Relaxed structures: Ge/Si0.96875Ge0.03125 on Si0.3125Ge0.6875(001)

Each layer is strained to the substrate's lattice, and an alloy is one quasirandom cell.

Bulk Si0.96875Ge0.03125, strained in its (001) plane (Si0.96875Ge0.03125), relaxed in r2SCAN+rVV10:
{"group": "P-4m2", "cell": {"a": 7.894, "c": 10.653}, "sites": [["Ge", "1c", 0.5, 0.5, 0.5], ["Si", "1a", 0, 0, 0], ["Si", "1b", 0.5, 0.5, 0], ["Si", "1d", 0, 0, 0.5], ["Si", "2g", 0, 0.5, 0.4999], ["Si", "2g", 0, 0.5, 0.9999], ["Si", "4j", 0, 0.2496, 0.1245], ["Si", "4j", 0, 0.2499, 0.6249], ["Si", "4k", 0.2469, 0.5, 0.3731], ["Si", "4k", 0.25, 0.5, 0.875], ["Si", "8l", 0.2495, 0.2496, 0.2495]]}

A superlattice of the two layers (49 Ge and 47 Si atoms), relaxed in r2SCAN:
96
Lattice="7.8941 0 0 0 7.8941 0 0 0 33.0872" pbc="T T T"
Ge 0 0 0.693
Ge 3.947 0 0.693
Ge 0 3.947 0.694
Ge 3.947 3.947 0.694
Ge 1.974 0 2.127
Ge 5.921 0 2.126
Ge 1.974 3.947 2.127
Ge 5.921 3.947 2.127
Ge 1.974 1.974 3.554
Ge 5.921 1.974 3.554
Ge 1.974 5.921 3.554
Ge 5.921 5.921 3.554
Ge 0 1.973 4.982
Ge 3.947 1.973 4.982
Ge 0 5.921 4.982
Ge 3.947 5.921 4.982
Ge 0 0 6.411
Ge 3.947 0 6.411
Ge 0 3.947 6.41
Ge 3.947 3.947 6.41
Ge 1.974 0 7.839
Ge 5.921 0 7.84
Ge 1.974 3.947 7.839
Ge 5.921 3.947 7.84
Ge 1.974 1.974 9.268
Ge 5.921 1.974 9.268
Ge 1.974 5.921 9.268
Ge 5.921 5.921 9.268
Ge 0 1.973 10.697
Ge 3.947 1.973 10.696
Ge 0 5.921 10.697
Ge 3.947 5.921 10.697
Ge 0 0 12.125
Ge 3.947 0 12.125
Ge 0 3.947 12.124
Ge 3.947 3.947 12.124
Ge 1.974 0 13.553
Ge 5.921 0 13.552
Ge 1.974 3.947 13.553
Ge 5.921 3.947 13.552
Ge 1.974 1.974 14.981
Ge 5.921 1.974 14.98
Ge 1.974 5.92 14.981
Ge 5.921 5.92 14.98
Ge 3.948 1.974 16.414
Ge 7.893 1.974 16.414
Ge 3.948 5.92 16.414
Ge 7.893 5.92 16.414
Si 3.949 0 17.785
Si 7.892 0 17.785
Si -0.001 3.947 17.788
Si 3.948 3.947 17.788
Si 1.974 0 19.1
Si 5.921 0 19.111
Si 1.974 3.947 19.109
Si 5.921 3.947 19.111
Si 1.974 1.968 20.431
Si 5.921 1.974 20.441
Si 1.974 5.926 20.431
Si 5.921 5.92 20.441
Si 0.004 1.97 21.765
Si 3.943 1.97 21.765
Si 0.004 5.924 21.765
Si 3.943 5.924 21.765
Si 0.001 0 23.102
Si 3.946 0 23.102
Si 0.025 3.947 23.081
Si 3.922 3.947 23.081
Si 1.974 0 24.432
Si 5.921 0 24.434
Si 1.974 3.947 24.431
Ge 5.921 3.947 24.433
Si 5.921 1.948 25.785
Si 1.974 1.973 25.763
Si 1.974 5.921 25.763
Si 5.921 5.946 25.785
Si 0.004 1.969 27.1
Si 3.943 1.969 27.1
Si 0.004 5.925 27.1
Si 3.943 5.925 27.1
Si 0.005 0 28.434
Si 3.942 0 28.434
Si 0 3.947 28.425
Si 3.947 3.947 28.425
Si 1.974 0 29.765
Si 5.921 0 29.756
Si 1.974 3.947 29.755
Si 5.921 3.947 29.755
Si 1.974 1.976 31.088
Si 5.921 1.974 31.085
Si 1.974 5.919 31.088
Si 5.921 5.92 31.085
Si -0.001 1.974 32.408
Si 3.948 1.974 32.408
Si -0.001 5.92 32.408
Si 3.948 5.92 32.408
